Relaxed crystal structures

Sc2Au3P4 (P4/mmm), relaxed in r2SCAN+rVV10:
{"group": "P4/mmm", "cell": {"a": 3.647, "c": 12.886}, "sites": [["Sc", "2g", 0, 0, 0.2153], ["Au", "1c", 0.5, 0.5, 0], ["Au", "2h", 0.5, 0.5, 0.3912], ["P", "2g", 0, 0, 0.4163], ["P", "2h", 0.5, 0.5, 0.1826]]}

Sc2Au3P4 (R-3m), relaxed in r2SCAN+rVV10:
{"group": "R-3m", "cell": {"a": 4.081, "c": 38.199}, "sites": [["Au", "3a", 0, 0, 0], ["Au", "6c", 0, 0, 0.3864], ["Sc", "6c", 0, 0, 0.226], ["P", "6c", 0, 0, 0.0621], ["P", "6c", 0, 0, 0.4718]]}

Sc2Au3P4 (P-1), relaxed in r2SCAN+rVV10:
{"group": "P-1", "cell": {"a": 5.234, "b": 5.563, "c": 12.908, "alpha": 94.58, "beta": 105.78, "gamma": 92.42}, "sites": [["Au", "1d", 0.5, 0, 0], ["Au", "1e", 0.5, 0.5, 0], ["P", "2i", 0.145, 0.0745, 0.0738], ["Au", "2i", 0.0985, 0.4658, 0.1251], ["P", "2i", 1.0839, 0.8507, 0.1963], ["Au", "2i", 0.6154, 0.7769, 0.198], ["Sc", "2i", 0.1773, -0.0024, 0.4022], ["Sc", "2i", 0.68, 0.4817, 0.3974], ["P", "2i", 0.6669, -0.0152, 0.3827], ["P", "2i", 0.1757, 0.4801, 0.3932]]}

Sc2Au3P4 (P-1), relaxed in r2SCAN+rVV10:
{"group": "P-1", "cell": {"a": 5.422, "b": 5.508, "c": 46.932, "alpha": 92.85, "beta": 84.69, "gamma": 90.91}, "sites": [["Au", "1d", 0.5, 0, 0], ["Au", "1e", 0.5, 0.5, 0], ["P", "2i", 0.1003, 0.08, 0.017], ["P", "2i", 0.9394, 0.8609, 0.0508], ["P", "2i", 0.142, 0.011, 0.0851], ["P", "2i", 0.97, 0.7851, 0.1178], ["P", "2i", 0.1691, 0.9319, 0.1526], ["P", "2i", 0.9931, 0.7143, 0.186], ["P", "2i", 0.1767, 0.8623, 0.2225], ["P", "2i", 1.126, 0.5619, 0.2507], ["Au", "2i", 0.0128, 0.4692, 0.034], ["Au", "2i", 0.5421, 0.9403, 0.0683], ["Au", "2i", 0.0608, 0.4006, 0.1006], ["Au", "2i", 0.5686, 0.851, 0.1352], ["Au", "2i", 0.0833, 0.3273, 0.1674], ["Au", "2i", 0.5937, 0.8442, 0.2038], ["Au", "2i", -0.0697, 0.2096, 0.231], ["Au", "2i", 0.5704, 0.5216, 0.2542], ["Au", "2i", 0.5008, 0.4342, 0.0582], ["Au", "2i", 0.6077, 0.3534, 0.1395], ["Au", "2i", 0.5374, 0.3408, 0.1985], ["Sc", "2i", 0.167, 0.6803, 0.3047], ["Sc", "2i", 0.6605, 0.1766, 0.3039], ["P", "2i", 0.6625, 0.6819, 0.3019], ["P", "2i", 0.1615, 0.1694, 0.3022], ["P", "2i", 0.1102, 0.6935, 0.3601], ["P", "2i", 0.6143, 0.1929, 0.3589], ["Sc", "2i", 0.6123, 0.6918, 0.3593], ["Sc", "2i", 0.1135, 0.1952, 0.3589], ["Sc", "2i", 0.0674, 0.7159, 0.4159], ["Sc", "2i", 0.5672, 0.2153, 0.4156], ["P", "2i", 0.5667, 0.7153, 0.4154], ["P", "2i", 0.068, 0.2153, 0.4154], ["P", "2i", 0.0218, 0.7384, 0.472], ["P", "2i", 0.5229, 0.2382, 0.4718], ["Sc", "2i", 0.5226, 0.7382, 0.4719], ["Sc", "2i", 0.0223, 0.2385, 0.4718]]}

Sc2Au3P4 (P-1), relaxed in r2SCAN+rVV10:
{"group": "P-1", "cell": {"a": 5.434, "b": 5.459, "c": 50.62, "alpha": 90.92, "beta": 88.2, "gamma": 91.72}, "sites": [["Au", "1d", 0.5, 0, 0], ["Au", "1e", 0.5, 0.5, 0], ["P", "2i", 0.1069, 0.0682, 0.0163], ["P", "2i", 0.9468, 0.8358, 0.0471], ["P", "2i", 0.1722, 0.9862, 0.0784], ["P", "2i", 0.0174, 0.7541, 0.1096], ["P", "2i", 0.2413, 0.9015, 0.1412], ["P", "2i", 0.0832, 0.6708, 0.1724], ["P", "2i", 0.3052, 0.825, 0.2041], ["P", "2i", 0.1473, 0.6006, 0.2364], ["Au", "2i", 0.0244, 0.4536, 0.0309], ["Au", "2i", 0.5601, 0.9124, 0.0629], ["Au", "2i", 0.0927, 0.3705, 0.0938], ["Au", "2i", 0.6297, 0.8299, 0.1255], ["Au", "2i", 0.1576, 0.2842, 0.1573], ["Au", "2i", 0.6891, 0.762, 0.1856], ["Au", "2i", 0.1797, 0.2099, 0.2181], ["Au", "2i", -0.2117, 0.8292, 0.2403], ["Au", "2i", 0.5148, 0.2034, 0.2599], ["Au", "2i", 0.3854, 0.6846, 0.2737], ["Au", "2i", -0.0139, 0.1241, 0.2764], ["Sc", "2i", 0.0601, 0.7375, 0.32], ["Sc", "2i", 0.5672, 0.2315, 0.3181], ["P", "2i", 0.566, 0.7302, 0.3167], ["P", "2i", 0.0734, 0.2436, 0.3193], ["P", "2i", 0.038, 0.7341, 0.3702], ["P", "2i", 0.5409, 0.2339, 0.3697], ["Sc", "2i", 0.5369, 0.7341, 0.3704], ["Sc", "2i", 0.0389, 0.2331, 0.371], ["Sc", "2i", 0.0229, 0.74, 0.4225], ["Sc", "2i", 0.5232, 0.2398, 0.4221], ["P", "2i", 0.5223, 0.7395, 0.4218], ["P", "2i", 0.0229, 0.2395, 0.4222], ["P", "2i", 0.0077, 0.7466, 0.474], ["P", "2i", 0.508, 0.2466, 0.474], ["Sc", "2i", 0.5073, 0.7465, 0.4741], ["Sc", "2i", 0.0075, 0.2463, 0.4741]]}

Sc2Au3P4 (Cm), relaxed in r2SCAN+rVV10:
{"group": "Cm", "cell": {"a": 110.215, "b": 3.527, "c": 7.748, "beta": 88.2}, "sites": [["Au", "2a", 0, 0, 0], ["Au", "2a", -0.0001, 0, 0.5], ["Au", "2a", 0.5831, 0, 0.6305], ["Au", "2a", 0.0977, 0, 0.7725], ["P", "2a", 0.0112, 0, 0.2452], ["P", "2a", 0.5239, 0, 0.2411], ["Au", "2a", 0.5353, 0, -0.0119], ["Au", "2a", 0.5349, 0, 0.4879], ["P", "2a", 0.5463, 0, 0.7315], ["P", "2a", 0.0591, 0, 0.7134], ["Au", "2a", 0.0726, 0, -0.0589], ["Au", "2a", 0.0695, 0, 0.4442], ["P", "2a", 0.0825, 0, 0.2018], ["P", "2a", 0.5956, 0, 0.2214], ["Au", "2a", 0.6089, 0, -0.02], ["Au", "2a", 0.6078, 0, 0.4669], ["P", "2a", 0.6201, 0, 0.7135], ["P", "2a", 0.1329, 0, 0.7293], ["Au", "2a", 0.1473, 0, 0.5095], ["Au", "2a", 0.1442, 0, -0.0135], ["Au", "2a", 0.6393, 0, 0.261], ["Au", "2a", 0.1207, 0, 0.2014], ["P", "2a", 0.1676, 0, 0.4101], ["P", "2a", 0.1661, 0, 0.9155], ["Sc", "2a", 0.6667, 0, 0.1628], ["Sc", "2a", 0.6672, 0, 0.6647], ["Sc", "2a", 0.1914, 0, 0.4091], ["Sc", "2a", 0.191, 0, 0.9104], ["P", "2a", 0.6908, 0, 0.1589], ["P", "2a", 0.6909, 0, 0.6605], ["P", "2a", 0.2152, 0, 0.3994], ["P", "2a", 0.215, 0, 0.8996], ["Sc", "2a", 0.7152, 0, 0.149], ["Sc", "2a", 0.7152, 0, 0.6497], ["Sc", "2a", 0.2393, 0, 0.3887], ["Sc", "2a", 0.2393, 0, 0.8889], ["P", "2a", 0.7392, 0, 0.1387], ["P", "2a", 0.7392, 0, 0.6389], ["P", "2a", 0.9888, 0, 0.7552], ["P", "2a", 0.476, 0, 0.7613], ["Au", "2a", 0.4649, 0, 0.0164], ["Au", "2a", 0.4648, 0, 0.5166], ["P", "2a", 0.4537, 0, 0.2713], ["P", "2a", 0.9409, 0, 0.2753], ["Au", "2a", 0.9299, 0, 0.0285], ["Au", "2a", 0.9295, 0, 0.5287], ["P", "2a", 0.9186, 0, 0.7851], ["P", "2a", 0.4058, 0, 0.8013], ["Au", "2a", 0.3948, 0, 0.0605], ["Au", "2a", 0.3926, 0, 0.5737], ["P", "2a", 0.3829, 0, 0.3129], ["P", "2a", 0.8703, 0, 0.2885], ["Au", "2a", 0.8555, 0, 0.5038], ["Au", "2a", 0.8585, 0, 1.0352], ["Au", "2a", 0.363, 0, 0.755], ["Au", "2a", 0.8809, 0, 0.8439], ["P", "2a", 0.8351, 0, 0.6064], ["P", "2a", 0.8367, 0, 0.1008], ["Sc", "2a", 0.3358, 0, 0.8535], ["Sc", "2a", 0.3354, 0, 0.3518], ["Sc", "2a", 0.8113, 0, 0.6075], ["Sc", "2a", 0.8116, 0, 0.1065], ["P", "2a", 0.3119, 0, 0.8579], ["P", "2a", 0.3118, 0, 0.3562], ["P", "2a", 0.7875, 0, 0.6175], ["P", "2a", 0.7877, 0, 0.1174], ["Sc", "2a", 0.2875, 0, 0.8679], ["Sc", "2a", 0.2875, 0, 0.3673], ["Sc", "2a", 0.7634, 0, 0.6283], ["Sc", "2a", 0.7634, 0, 0.1281], ["P", "2a", 0.2634, 0, 0.8783], ["P", "2a", 0.2635, 0, 0.3781]]}

AuP (Imma), relaxed in r2SCAN+rVV10:
{"group": "Imma", "cell": {"a": 3.27, "b": 8.922, "c": 5.713}, "sites": [["Au", "4a", 0, 0, 0], ["P", "4e", 0, 0.25, 0.121]]}

Sc2Au3P4 (P1), relaxed in r2SCAN+rVV10:
{"group": "P1", "cell": {"a": 6.607, "b": 6.629, "c": 37.504, "alpha": 87.82, "beta": 87.22, "gamma": 120.02}, "sites": [["Au", "1a", 0.167, 0, 0], ["Au", "1a", 0.7532, 0.0648, -0.0026], ["Au", "1a", 0.3202, 0.7031, 0.0249], ["Au", "1a", 0.6375, 0.5562, 0.0034], ["P", "1a", 0.2168, 0.121, 0.0596], ["P", "1a", 0.7327, 0.1406, 0.0581], ["P", "1a", 0.1023, 0.3813, 0.0664], ["P", "1a", 0.5953, 0.3833, 0.0606], ["Au", "1a", 0.1333, -0.0299, 0.1197], ["Au", "1a", 0.6261, -0.0261, 0.1176], ["Au", "1a", 0.1073, 0.428, 0.1272], ["Au", "1a", 0.6247, 0.4664, 0.1206], ["P", "1a", 0.0412, 0.8286, 0.1799], ["P", "1a", 0.5431, 0.8315, 0.1776], ["P", "1a", 0.1639, 0.5743, 0.1833], ["P", "1a", 0.6627, 0.5739, 0.1795], ["Au", "1a", 0.0667, -0.0727, 0.2396], ["Au", "1a", 0.5938, -0.0503, 0.2359], ["Au", "1a", 0.09, 0.4484, 0.2436], ["Au", "1a", 0.5675, 0.4274, 0.2393], ["P", "1a", 0.101, 0.0167, 0.2997], ["P", "1a", 0.6061, 0.0211, 0.2961], ["P", "1a", -0.0202, 0.273, 0.3018], ["P", "1a", 0.48, 0.2724, 0.2988], ["Au", "1a", 0.0088, -0.1378, 0.3594], ["Au", "1a", 0.4926, -0.1684, 0.353], ["Au", "1a", -0.0012, 0.3543, 0.362], ["Au", "1a", 0.5152, 0.3614, 0.3586], ["P", "1a", 0.9122, 0.7135, 0.4193], ["P", "1a", 0.4281, 0.7194, 0.4134], ["P", "1a", 0.0469, 0.4719, 0.4209], ["P", "1a", 0.5389, 0.4537, 0.4183], ["Au", "1a", -0.0621, -0.1514, 0.4761], ["Au", "1a", 0.5926, -0.0005, 0.454], ["Au", "1a", 0.0097, 0.3245, 0.4801], ["Au", "1a", 0.3934, 0.2575, 0.4753], ["P", "1a", 0.0777, 0.0955, 0.5244], ["Au", "1a", 0.3883, 0.7481, 0.5189], ["Au", "1a", 0.7376, 0.4383, 0.5223], ["Sc", "1a", 0.379, 0.0682, 0.5661], ["Sc", "1a", 0.0493, 0.404, 0.5672], ["Sc", "1a", 0.7137, 0.7472, 0.5663], ["P", "1a", 0.6936, 0.0553, 0.6047], ["P", "1a", 0.0269, 0.7218, 0.6045], ["P", "1a", 0.3631, 0.3876, 0.6044], ["Sc", "1a", 0.0079, 0.035, 0.6467], ["Sc", "1a", 0.3386, 0.7009, 0.6465], ["Sc", "1a", 0.6733, 0.3696, 0.6464], ["P", "1a", 0.3202, 0.0165, 0.6857], ["P", "1a", -0.0136, 0.3494, 0.6857], ["P", "1a", 0.6531, 0.6836, 0.6857], ["Sc", "1a", 0.6323, -0.0029, 0.7263], ["Sc", "1a", -0.0343, 0.6638, 0.7264], ["Sc", "1a", 0.2994, 0.3309, 0.7264], ["P", "1a", -0.0545, -0.0218, 0.7666], ["P", "1a", 0.2776, 0.6449, 0.7664], ["P", "1a", 0.6123, 0.3113, 0.7666], ["Sc", "1a", 0.2591, -0.0391, 0.8061], ["Sc", "1a", -0.0745, 0.2914, 0.8061], ["Sc", "1a", 0.59, 0.6253, 0.8062], ["P", "1a", 0.5702, -0.063, 0.8473], ["P", "1a", -0.1007, 0.6054, 0.8474], ["P", "1a", 0.2414, 0.2762, 0.8476], ["Sc", "1a", -0.1099, -0.0765, 0.8865], ["Sc", "1a", 0.2068, 0.5903, 0.8836], ["Sc", "1a", 0.5572, 0.2484, 0.8869], ["P", "1a", 0.1865, -0.0935, 0.9325], ["P", "1a", -0.1442, 0.2246, 0.9299], ["P", "1a", 0.6442, 0.5686, 0.9396], ["Au", "1a", 0.4944, -0.1678, 0.9416], ["Sc", "1a", 0.0043, 0.5393, 0.9736], ["Au", "1a", 0.2385, 0.298, 0.9395]]}

Sc2Au3P4 (P-1), relaxed in r2SCAN+rVV10:
{"group": "P-1", "cell": {"a": 5.477, "b": 5.456, "c": 50.463, "alpha": 88.42, "beta": 87.41, "gamma": 93.31}, "sites": [["P", "2i", 0.933, 0.9361, 0.0198], ["P", "2i", 0.1718, 0.1768, 0.042], ["Au", "2i", 0.5525, 0.0566, 0.0309], ["Au", "2i", 0.0524, 0.5565, 0.0309], ["P", "2i", 0.039, 0.0482, 0.0816], ["P", "2i", 0.2776, 0.2886, 0.1037], ["Au", "2i", 0.6589, 0.1682, 0.0931], ["Au", "2i", 0.1592, 0.6688, 0.0927], ["P", "2i", 0.138, 0.1619, 0.1431], ["P", "2i", 0.3754, 0.4008, 0.1656], ["Au", "2i", 0.7563, 0.2821, 0.1542], ["Au", "2i", 0.2586, 0.7836, 0.1551], ["P", "2i", 0.2273, 0.2765, 0.2048], ["P", "2i", 0.4667, 0.5157, 0.2272], ["Au", "2i", 0.8454, 0.4177, 0.211], ["Au", "2i", 0.3234, 0.8876, 0.2165], ["Au", "2i", 0.4904, 0.3997, 0.2724], ["Au", "2i", 0.9902, 0.3527, 0.2641], ["Au", "2i", 0.6875, 0.9143, 0.2628], ["Au", "2i", 0.1751, 0.8728, 0.2715], ["Sc", "2i", 0.0813, 0.2892, 0.3185], ["Sc", "2i", 0.5782, 0.7942, 0.3179], ["P", "2i", 0.5792, 0.2968, 0.3175], ["P", "2i", 0.0813, 0.7884, 0.3179], ["P", "2i", 0.0542, 0.2841, 0.3698], ["P", "2i", 0.5583, 0.7865, 0.3695], ["Sc", "2i", 0.5548, 0.2862, 0.37], ["Sc", "2i", 0.0574, 0.7851, 0.3701], ["Sc", "2i", 0.0338, 0.2716, 0.422], ["Sc", "2i", 0.5337, 0.7713, 0.4219], ["P", "2i", 0.5329, 0.2723, 0.4218], ["P", "2i", 0.0347, 0.7714, 0.4218], ["P", "2i", 0.0108, 0.257, 0.4739], ["P", "2i", 0.5118, 0.7573, 0.4739], ["Sc", "2i", 0.5112, 0.2573, 0.474], ["Sc", "2i", 0.0113, 0.7572, 0.474]]}

Sc2Au3P4 (P-1), relaxed in r2SCAN+rVV10:
{"group": "P-1", "cell": {"a": 3.541, "b": 5.303, "c": 74.88, "alpha": 87.9, "beta": 90.69, "gamma": 88.29}, "sites": [["Au", "2i", 0.2301, 0.0281, 0.0148], ["Au", "2i", 0.7524, 0.6094, 0.0127], ["P", "2i", 0.2714, 0.1859, 0.0435], ["P", "2i", 0.7595, 0.4537, 0.0426], ["Au", "2i", 0.271, 0.0782, 0.074], ["Au", "2i", 0.7688, 0.5585, 0.0728], ["P", "2i", 0.2721, 0.9258, 0.1036], ["P", "2i", 0.783, 0.6582, 0.103], ["Au", "2i", 0.2861, 0.0191, 0.1338], ["Au", "2i", 0.7865, 0.5205, 0.1331], ["P", "2i", 0.3, 0.1268, 0.1638], ["P", "2i", 0.789, 0.395, 0.1633], ["Au", "2i", 0.3021, -0.0067, 0.1939], ["Au", "2i", 0.8046, 0.509, 0.1932], ["P", "2i", 0.3061, 0.8621, 0.2242], ["P", "2i", 0.8192, 0.5951, 0.2236], ["Au", "2i", 0.3225, -0.0249, 0.2544], ["Au", "2i", 0.8014, 0.4031, 0.2517], ["Au", "2i", 0.5463, 0.6042, 0.2821], ["Au", "2i", 0.8314, 0.104, 0.2823], ["P", "2i", 0.2049, 0.8498, 0.3053], ["Sc", "2i", 0.1929, 0.349, 0.3092], ["P", "2i", 0.7023, 0.3372, 0.3335], ["Sc", "2i", 0.7048, 0.8378, 0.3328], ["P", "2i", 0.2119, 0.8242, 0.3583], ["Sc", "2i", 0.2105, 0.3237, 0.3593], ["P", "2i", 0.7175, 0.3105, 0.3845], ["Sc", "2i", 0.7183, 0.8107, 0.3844], ["P", "2i", 0.2254, 0.7972, 0.41], ["Sc", "2i", 0.2252, 0.2971, 0.4102], ["P", "2i", 0.732, 0.2836, 0.4358], ["Sc", "2i", 0.7323, 0.7837, 0.4357], ["P", "2i", 0.2394, 0.7702, 0.4614], ["Sc", "2i", 0.2394, 0.2702, 0.4614], ["P", "2i", 0.7464, 0.2567, 0.4872], ["Sc", "2i", 0.7464, 0.7567, 0.4871]]}

Sc2Au3P4 (P1), relaxed in r2SCAN+rVV10:
{"group": "P1", "cell": {"a": 6.698, "b": 5.309, "c": 42.476, "alpha": 95.49, "beta": 91.46, "gamma": 66.95}, "sites": [["Au", "1a", 0.5, 0, 0], ["Au", "1a", 0.6747, 0.4445, 0.0282], ["Au", "1a", 0.8422, 0.8912, 0.0556], ["Au", "1a", 0.0314, 0.32, 0.0824], ["Au", "1a", 0.209, 0.7267, 0.113], ["Au", "1a", 0.3552, 0.1589, 0.1376], ["Au", "1a", 0.552, 0.5951, 0.1628], ["Au", "1a", 0.6954, 0.0844, 0.1889], ["Au", "1a", 0.9325, 0.375, 0.2241], ["Au", "1a", 0.3699, 0.6858, 0.2603], ["Au", "1a", 0.3898, 0.1486, 0.2435], ["Au", "1a", 0.3133, 0.5685, 0.973], ["Au", "1a", 0.1448, 0.1364, 0.9441], ["Au", "1a", 0.9702, 0.7117, 0.9172], ["Au", "1a", 0.7778, 0.3095, 0.8901], ["Au", "1a", 0.6257, 0.8653, 0.8608], ["Au", "1a", 0.4452, 0.4399, 0.8351], ["Au", "1a", 0.2262, 0.9499, 0.8077], ["Au", "1a", 0.1614, 0.4653, 0.7823], ["Au", "1a", 0.8673, 1.0042, 0.7626], ["Au", "1a", 0.5087, 0.8316, 0.7587], ["Au", "1a", 0.4061, 0.3143, 0.7288], ["Au", "1a", 0.155, 0.8712, 0.7134], ["Au", "1a", 0.949, 0.4596, 0.7274], ["P", "1a", 0.0818, 0.8381, 0.0142], ["P", "1a", 0.2647, 0.0419, 0.0417], ["P", "1a", 0.4378, 0.6997, 0.0701], ["P", "1a", 0.6114, 0.9226, 0.0972], ["P", "1a", 0.7969, 0.5757, 0.124], ["P", "1a", 0.9718, 0.7673, 0.1559], ["P", "1a", 0.1376, 0.405, 0.1819], ["P", "1a", 0.3936, 0.5023, 0.2066], ["P", "1a", 0.9093, 0.1838, 0.9863], ["P", "1a", 0.7325, 0.9718, 0.9585], ["P", "1a", 0.5502, 0.3188, 0.9315], ["P", "1a", 0.3807, 0.1026, 0.9026], ["P", "1a", 0.2054, 0.4513, 0.8755], ["P", "1a", 0.0138, 0.2565, 0.8481], ["P", "1a", 0.8592, 0.5986, 0.8189], ["P", "1a", 0.6495, 0.437, 0.7905], ["P", "1a", 0.7759, 0.4192, 0.2744], ["P", "1a", 0.1444, 0.7632, 0.3055], ["P", "1a", 0.5546, 0.0843, 0.3303], ["P", "1a", 0.9474, 0.4109, 0.3589], ["P", "1a", 0.3464, 0.7322, 0.3865], ["P", "1a", 0.7389, 0.0579, 0.4147], ["P", "1a", 0.1369, 0.3797, 0.442], ["P", "1a", 0.5323, 0.7036, 0.47], ["P", "1a", 0.9286, 1.0264, 0.4975], ["P", "1a", 0.3239, 0.3504, 0.5254], ["P", "1a", 0.7205, 0.6727, 0.5531], ["P", "1a", 0.1147, 0.9985, 0.5811], ["P", "1a", 0.5129, 0.3184, 0.6081], ["P", "1a", 0.908, 0.648, 0.637], ["P", "1a", 0.2978, 0.9737, 0.664], ["P", "1a", 0.6965, 0.3186, 0.6944], ["Sc", "1a", 0.7717, 0.9222, 0.2769], ["Sc", "1a", 0.1561, 0.2577, 0.3041], ["Sc", "1a", 0.5486, 0.5867, 0.3305], ["Sc", "1a", 0.9471, 0.9132, 0.3602], ["Sc", "1a", 0.3444, 0.2331, 0.3867], ["Sc", "1a", 0.7397, 0.5573, 0.4143], ["Sc", "1a", 0.1373, 0.8794, 0.442], ["Sc", "1a", 0.5319, 0.2039, 0.4699], ["Sc", "1a", 0.9286, 0.5261, 0.4972], ["Sc", "1a", 0.3235, 0.8502, 0.525], ["Sc", "1a", 0.7219, 0.1718, 0.5525], ["Sc", "1a", 0.1151, 0.4975, 0.5801], ["Sc", "1a", 0.5124, 0.8172, 0.6073], ["Sc", "1a", 0.9079, 0.147, 0.6363], ["Sc", "1a", 0.3086, 0.4664, 0.6613], ["Sc", "1a", 0.6772, 0.8272, 0.6888]]}

Sc2Au3P4 (C2/m), relaxed in r2SCAN+rVV10:
{"group": "C2/m", "cell": {"a": 24.736, "b": 3.554, "c": 3.535, "beta": 97.32}, "sites": [["Sc", "4i", 0.162, 0, 0.6446], ["Au", "2a", 0, 0, 0], ["Au", "4i", 0.4433, 0, 0.4489], ["P", "4i", 0.2497, 0, 0.212], ["P", "4i", 0.3739, 0, 0.8869]]}

Sc2Au3P4 (P21/c), relaxed in r2SCAN+rVV10:
{"group": "P2_1/c", "cell": {"a": 25.317, "b": 5.298, "c": 10.729, "beta": 86.26}, "sites": [["P", "4e", 0.0267, 0.8571, 0.0359], ["P", "4e", 0.0811, 0.1286, 0.1125], ["P", "4e", 0.138, 0.8623, 0.1857], ["P", "4e", 0.1892, 0.1426, 0.267], ["Au", "4e", 0.0271, 0.2586, 0.7883], ["Au", "4e", 0.0826, 0.75, 0.861], ["Au", "4e", 0.1327, 0.2411, 0.9343], ["Au", "4e", 0.1888, 0.6837, 0.0211], ["Au", "4e", 0.2535, 0.2997, 0.1185], ["Au", "4e", 0.2579, 0.879, 0.3214], ["Sc", "4e", 0.3474, 0.2399, 0.2656], ["P", "4e", 0.3396, 0.247, 0.0146], ["P", "4e", 0.344, 0.7336, 0.2679], ["Sc", "4e", 0.3444, 0.7467, 0.0178], ["P", "4e", 0.4481, 0.2487, 0.2573], ["Sc", "4e", 0.4482, 0.2518, 0.0078], ["Sc", "4e", 0.4485, 0.7491, 0.258], ["P", "4e", 0.4471, 0.7511, 0.0075]]}

Sc2Au3P4 (P21/c), relaxed in r2SCAN+rVV10:
{"group": "P2_1/c", "cell": {"a": 49.598, "b": 5.39, "c": 5.511, "beta": 90.91}, "sites": [["Sc", "4e", 0.0263, 0, 0.2537], ["Sc", "4e", 0.0789, 0.5001, 0.2604], ["Sc", "4e", 0.1315, 0.5, 0.7677], ["Sc", "4e", 0.1834, 0.5022, 0.2603], ["Au", "4e", 0.2296, 0.5295, 0.9237], ["Au", "4e", 0.2875, 0.0005, 0.9638], ["Au", "4e", 0.3456, 0.5015, 0.9858], ["Au", "4e", 0.4038, 0.0011, 0.0083], ["Au", "4e", 0.4602, 0.5564, 0.9956], ["Au", "4e", 0.4975, 0.1807, 0.8177], ["P", "4e", 0.0265, 0.5, 0.2536], ["P", "4e", 0.0796, 0, 0.261], ["P", "4e", 0.1325, 0.5001, 0.2661], ["P", "4e", 0.1861, 0.0045, 0.2521], ["P", "4e", 0.273, 0.5976, 0.0699], ["P", "4e", 0.3025, 0.0987, 0.3566], ["P", "4e", 0.3888, 0.5997, 0.115], ["P", "4e", 0.4183, 0.0961, 0.4025]]}

AuP (P21/c), relaxed in r2SCAN+rVV10:
{"group": "P2_1/c", "cell": {"a": 5.645, "b": 5.607, "c": 5.762, "beta": 95.03}, "sites": [["Au", "2a", 0, 0, 0], ["Au", "2d", 0.5, 0, 0.5], ["P", "4e", 0.1104, 0.1078, 0.3935]]}
